Relaxed structures: amorphous Co78Fe11Zr11

A learned potential made each cell by melting and quenching, and DFT then relaxed it at 0 K.

A cell of the glass, with its volume free (Co78Fe11Zr11), relaxed in r2SCAN:
100
Lattice="10.7019 0 0 0 10.7019 0 0 0 10.7019" pbc="T T T"
Co 1.609 3.983 0.017
Co 8.999 1.517 0.153
Co 9.425 4.195 0.232
Co 1.125 6.239 0.182
Co 2.778 10.696 0.504
Zr 6.509 3.182 0.557
Co 3.552 2.627 0.663
Zr 3.99 5.598 0.793
Co 7.444 5.659 0.787
Co 6.573 9.487 0.996
Co 10.619 8.271 1.126
Co 0.888 1.901 1.15
Co 2.284 8.366 1.199
Fe 5.036 0.734 1.28
Co 8.243 7.957 1.306
Co 8.989 10.286 1.6
Co 9.819 6.093 1.822
Co 5.709 7.347 1.891
Co 7.157 1.17 2.127
Co 4.31 9.362 2.156
Fe 9.395 2.053 2.329
Co 0.081 3.993 2.283
Co 0.536 10.432 2.315
Co 2.882 1.228 2.404
Co 2.392 3.613 2.37
Fe 1.537 5.982 2.452
Co 4.871 2.99 2.622
Co 8.334 4.254 2.588
Co 6.013 5.033 2.758
Co 7.802 6.586 3.041
Co 3.389 7.45 3.296
Co 1.071 8.173 3.361
Fe 9.486 8.516 3.356
Zr 6.959 9.369 3.424
Co 5.028 0.662 3.714
Co 0.801 1.737 3.74
Fe 2.605 10.121 3.725
Co 3.609 5.165 3.778
Fe 6.822 2.617 4.025
Co 8.788 0.624 4.116
Co 10.003 5.937 4.149
Co 1.242 4.278 4.321
Co 5.748 6.827 4.315
Co 4.6 8.961 4.548
Co 0.226 10.058 4.635
Zr 3.352 2.422 4.726
Zr 9.439 3.335 4.827
Co 7.466 5.079 4.787
Co 1.746 6.472 4.879
Co 5.346 4.425 5.117
Fe 8.107 7.329 5.266
Fe 6.554 0.186 5.489
Co 10.56 7.779 5.524
Co 2.16 8.781 5.601
Fe 8.834 9.697 5.835
Co 1.814 0.496 5.902
Co 4.038 10.663 5.865
Co 10.143 1.059 6.082
Co 5.548 2.179 6.118
Co 1.102 2.774 6.105
Co 2.811 4.538 6.115
Co 6.268 8.56 6.143
Zr 3.958 6.874 6.298
Co 0.57 5.238 6.527
Co 9.038 5.487 6.578
Co 7.916 1.591 6.722
Co 7.215 3.875 6.93
Co 6.623 6.261 7.001
Co 0.347 9.687 7.149
Co 4.696 4.248 7.323
Co 1.405 7.349 7.352
Co 3.444 1.966 7.497
Fe 9.832 3.248 7.535
Co 5.431 0.193 7.647
Co 7.465 9.656 7.755
Co 0.878 1.255 7.929
Zr 9.332 7.745 7.865
Fe 1.721 3.57 8.186
Co 5.086 8.548 8.2
Zr 2.803 9.924 8.228
Co 9.27 0.466 8.287
Co 5.83 2.46 8.425
Co 2.367 5.698 8.739
Co 4.613 6.267 8.775
Co 0.027 5.215 8.892
Co 8.351 5.171 8.85
Co 8.104 2.804 9.062
Co 6.203 4.731 9.196
Co 3.91 3.74 9.433
Co 0.699 7.98 9.46
Co 10.599 2.621 9.647
Co 4.397 1.117 9.678
Co 2.192 1.76 9.704
Co 3.075 7.709 9.738
Zr 6.743 7.494 9.787
Zr 6.949 0.366 9.857
Co 8.823 9.174 10.073
Zr 0.336 10.446 10.217
Co 9.456 6.696 10.317
Co 4.546 9.332 10.476

A cell of the glass, with its volume free (Co78Fe11Zr11), relaxed in r2SCAN:
100
Lattice="10.6951 0 0 0 10.6951 0 0 0 10.6951" pbc="T T T"
Zr 5.655 1.37 0.173
Zr 9.735 6.55 0.334
Zr 2.477 2.035 0.443
Co 0.744 4.235 0.36
Co 0.402 0.16 0.509
Co 9.372 9.315 0.673
Co 9.085 3.844 0.772
Co 6.938 5.775 0.778
Co 8.661 1.089 0.897
Co 4.831 3.915 0.884
Co 4.371 6.243 0.966
Co 1.062 8.568 1.202
Co 7.075 9.829 1.225
Co 6.984 3.275 1.423
Co 1.732 6.339 1.625
Co 3.384 8.279 1.651
Co 0.203 2.214 1.97
Fe 5.809 7.716 2.028
Co 2.53 10.496 1.955
Co 8.163 7.827 2.269
Fe 4.888 10.148 2.28
Fe 10.678 4.802 2.456
Co 6.737 1 2.637
Co 4.158 1.673 2.59
Co 5.795 5.028 2.736
Co 8.245 5.494 2.72
Zr 2.895 4.142 2.811
Co 8.898 10.438 2.814
Fe 10.336 7.399 2.982
Co 0.449 10.153 2.986
Zr 8.752 2.823 3.261
Co 1.875 1.687 3.441
Co 3.886 6.433 3.378
Co 6.941 9.278 3.627
Co 5.836 2.832 3.669
Zr 2.006 8.25 3.942
Co 4.649 8.649 4.014
Co 6.198 6.792 4.203
Co 1.332 5.816 4.328
Co 3.018 10.661 4.272
Co 10.447 1.127 4.437
Co 0.674 3.424 4.384
Co 9.736 5.186 4.574
Co 8.383 7.199 4.624
Co 5.23 0.394 4.66
Co 3.655 2.403 4.923
Co 9.664 9.313 4.94
Fe 7.344 4.596 5.017
Co 5.03 4.659 4.987
Zr 7.765 0.641 5.15
Co 2.893 4.791 5.697
Co 4.243 6.815 5.71
Co 10.53 7.212 5.653
Fe 6.401 8.714 5.832
Co 9.284 2.957 5.871
Fe 1.274 10.22 5.858
Co 6.06 2.573 6.039
Co 3.78 9.182 6.029
Co 1.282 2.124 6.265
Co 3.202 0.743 6.554
Co 6.555 6.385 6.603
Co 9.999 0.658 6.675
Co 8.85 5.501 6.682
Zr 0.599 4.622 6.902
Co 8.513 7.785 6.87
Co 3.446 3.016 7.189
Zr 1.907 7.451 7.151
Co 10.497 9.162 7.396
Co 8.198 9.929 7.355
Zr 5.554 0.006 7.509
Fe 5.336 4.645 7.481
Co 7.949 1.502 7.634
Co 7.658 3.82 7.593
Co 4.514 7.75 7.838
Co 10.078 2.495 8.064
Co 3.189 5.378 8.193
Co 10.141 6.787 8.199
Co 2.884 9.623 8.2
Co 6.685 8.264 8.334
Co 5.886 2.347 8.422
Fe 1.186 0.725 8.454
Co 7.727 6.141 8.82
Co 1.686 3.252 8.899
Co 3.592 1.127 8.979
Co 9.629 0.239 9.228
Co 9.607 4.481 9.182
Co 8.962 8.533 9.165
Co 4.178 3.482 9.399
Co 1.126 5.856 9.384
Co 5.275 6.22 9.465
Co 0.645 8.737 9.576
Co 7.383 10.411 9.643
Co 8.126 2.374 9.741
Fe 6.654 4.167 9.801
Fe 2.739 7.435 10.002
Co 10.494 2.24 10.306
Zr 4.955 9.008 10.275
Co 2.56 10.043 10.43
Co 2.87 4.907 10.6
Co 7.298 7.876 10.606

A cell of the glass, with its volume free (Co78Fe11Zr11), relaxed in r2SCAN:
100
Lattice="10.7101 0 0 0 10.7101 0 0 0 10.7101" pbc="T T T"
Co 6.081 5.837 0.038
Co 4.526 7.821 0.102
Co 1.817 8.16 0.226
Co 9.167 4.698 0.291
Co 9.425 0.474 0.643
Zr 4.066 3.572 0.699
Fe 1.358 10.664 0.681
Fe 5.549 9.878 0.888
Fe 8.183 6.718 0.954
Co 1.32 4.963 1.177
Fe 7.1 4.083 1.293
Co 7.982 9.384 1.321
Co 3.772 0.792 1.352
Co 4.266 6.027 1.604
Co 10.615 6.914 1.573
Co 2.005 2.349 1.817
Co 8.948 2.594 1.948
Co 3.399 9.067 1.949
Co 5.967 7.781 2.036
Zr 6.577 1.441 2.204
Co 0.093 9.331 2.194
Fe 0.076 1.099 2.501
Co 2.214 7.09 2.493
Co 9.149 5.089 2.592
Co 0.244 3.45 2.836
Co 6.817 5.803 2.873
Co 2.215 0.231 3.041
Co 5.332 4.022 3.048
Co 8.583 7.818 2.958
Co 2.651 4.514 3.116
Co 8.831 10.588 3.089
Fe 3.823 2.218 3.4
Co 6.727 9.529 3.419
Co 4.759 10.695 3.374
Co 0.497 5.629 3.537
Co 7.681 3.592 3.808
Fe 4.513 6.156 3.822
Co 0.048 7.813 3.963
Co 4.291 8.449 4.173
Co 9.316 1.859 4.266
Co 2.038 9.107 4.287
Co 6.511 7.464 4.513
Co 0.083 10.427 4.604
Co 8.554 6.106 4.653
Zr 1.371 2.225 4.83
Co 5.674 2.427 4.815
Co 7.259 0.633 4.9
Co 9.877 4.096 4.945
Fe 2.281 6.84 4.923
Co 3.879 4.12 5.063
Co 6.399 4.986 5.261
Co 3.679 10.692 5.376
Co 1.604 4.738 5.499
Zr 8.718 8.93 5.478
Co 5.885 9.468 5.729
Co 10.626 6.303 5.836
Co 0.702 8.502 6.219
Co 3.481 2.033 6.337
Co 10.047 1.235 6.434
Zr 7.87 2.864 6.414
Zr 4.594 6.579 6.515
Co 1.497 0.037 6.578
Co 3.06 8.771 6.552
Co 5.54 0.987 6.665
Co 7.159 7.145 6.706
Fe 8.698 5.458 6.914
Co 5.281 3.588 6.954
Co 7.82 0.127 7.229
Co 2.872 4.139 7.259
Zr 10.684 3.881 7.615
Co 10.039 9.903 7.622
Co 1.651 2.081 7.93
Co 6.627 5.096 7.932
Zr 1.717 6.48 7.933
Co 9.902 7.42 7.853
Co 3.243 0.238 8.119
Co 7.942 8.682 8.238
Co 1.462 9.088 8.523
Zr 5.495 9.718 8.485
Fe 6.679 1.741 8.562
Co 9.203 1.434 8.735
Fe 4.13 2.577 8.67
Co 3.554 7.961 8.736
Co 5.843 7.118 8.773
Co 8.408 3.877 8.979
Co 4.293 5.232 8.981
Co 0.591 0.436 9.184
Co 8.293 6.352 9.215
Co 2.11 4.065 9.48
Co 6.043 3.663 9.692
Co 0.092 5.946 9.992
Co 7.532 10.649 10.022
Co 2.601 1.609 10.13
Zr 9.974 8.718 10.237
Co 3.291 9.919 10.244
Co 5.189 1.148 10.252
Co 6.98 8.235 10.363
Co 2.76 6.115 10.483
Co 7.879 2.264 10.583
Zr 0.128 2.719 10.656

A cell of the glass, with its volume free (Co78Fe11Zr11), relaxed in r2SCAN:
100
Lattice="10.7004 0 0 0 10.7004 0 0 0 10.7004" pbc="T T T"
Co 9.491 8.546 0.208
Co 6.618 1.723 0.331
Co 1.167 9.761 0.269
Zr 2.998 8.179 0.426
Co 5.477 3.795 0.549
Co 5.34 9.914 0.549
Co 2.856 3.955 0.869
Co 4.464 5.834 0.925
Zr 8.38 3.984 0.961
Co 1.703 1.79 1.051
Co 4.342 1.829 1.088
Co 0.344 7.227 1.289
Co 5.892 7.729 1.314
Co 8.238 6.963 1.363
Zr 10.224 0.051 1.742
Co 0.382 5.015 1.678
Co 7.695 9.357 1.663
Co 2.88 10.651 1.932
Co 8.08 1.511 2.136
Co 10.426 2.768 2.063
Co 2.553 6.163 2.215
Co 6.566 5.462 2.253
Co 4.156 8.792 2.594
Co 6.247 2.912 2.695
Fe 4.379 4.203 2.727
Co 1.455 8.739 2.696
Zr 5.681 0.237 2.947
Co 1.902 3.883 3.048
Co 9.163 5.794 3.087
Fe 9.841 8.234 3.23
Co 3.49 2.004 3.3
Co 4.819 6.672 3.285
Co 1.222 1.641 3.589
Co 8.259 3.743 3.651
Co 0.816 6.318 3.751
Co 8.424 10.338 3.799
Zr 7.201 7.893 3.864
Co 9.451 1.753 4.021
Co 2.732 10.145 4.223
Co 10.585 3.956 4.327
Co 2.881 7.634 4.275
Fe 3.277 5.318 4.521
Co 0.056 10.501 4.507
Co 7.026 1.757 4.677
Co 4.885 8.911 4.757
Co 4.838 2.854 5.006
Zr 6.289 5.137 4.97
Fe 0.865 8.412 5.087
Co 6.868 10.114 5.443
Co 4.643 0.457 5.522
Co 2.071 3.574 5.466
Co 2.52 1.288 5.597
Zr 9.62 6.317 5.7
Co 0.21 1.968 5.783
Fe 9.234 9.059 5.916
Co 4.465 7.073 6.012
Co 8.884 0.685 6.216
Co 1.775 6.241 6.159
Zr 8.416 3.25 6.34
Co 2.947 8.98 6.453
Co 7.201 7.68 6.577
Co 4.036 4.91 6.681
Co 1.019 10.556 6.785
Co 0.158 4.078 6.917
Co 6.216 1.275 6.991
Fe 5.394 9.25 7.083
Co 3.936 2.645 7.158
Co 5.996 3.757 7.265
Co 0.68 8.113 7.335
Co 1.691 2.257 7.639
Co 7.608 9.928 7.679
Co 5.796 6.165 7.778
Co 3.535 0.46 7.854
Co 8.077 5.643 7.889
Co 2.25 4.53 8.016
Co 10.152 1.929 8.053
Co 9.199 7.776 8.076
Fe 2.851 6.967 8.216
Co 0.232 5.906 8.278
Co 7.838 1.594 8.659
Co 1.978 9.466 8.724
Zr 9.9 10.174 8.849
Co 9.213 3.863 8.878
Co 4.213 8.996 8.961
Co 5.25 2.163 9.105
Co 5.87 10.697 9.115
Fe 4.335 4.626 9.227
Fe 6.979 3.839 9.299
Co 1.266 0.973 9.473
Co 3.077 2.614 9.612
Co 4.749 6.906 9.638
Zr 7.102 8.201 9.553
Co 0.647 7.726 9.661
Fe 9.326 6.179 10.02
Zr 0.613 3.695 10.068
Fe 3.42 0.254 10.27
Co 2.121 5.878 10.32
Co 9.409 1.823 10.494
Co 6.677 5.811 10.506
Co 7.899 10.614 10.499
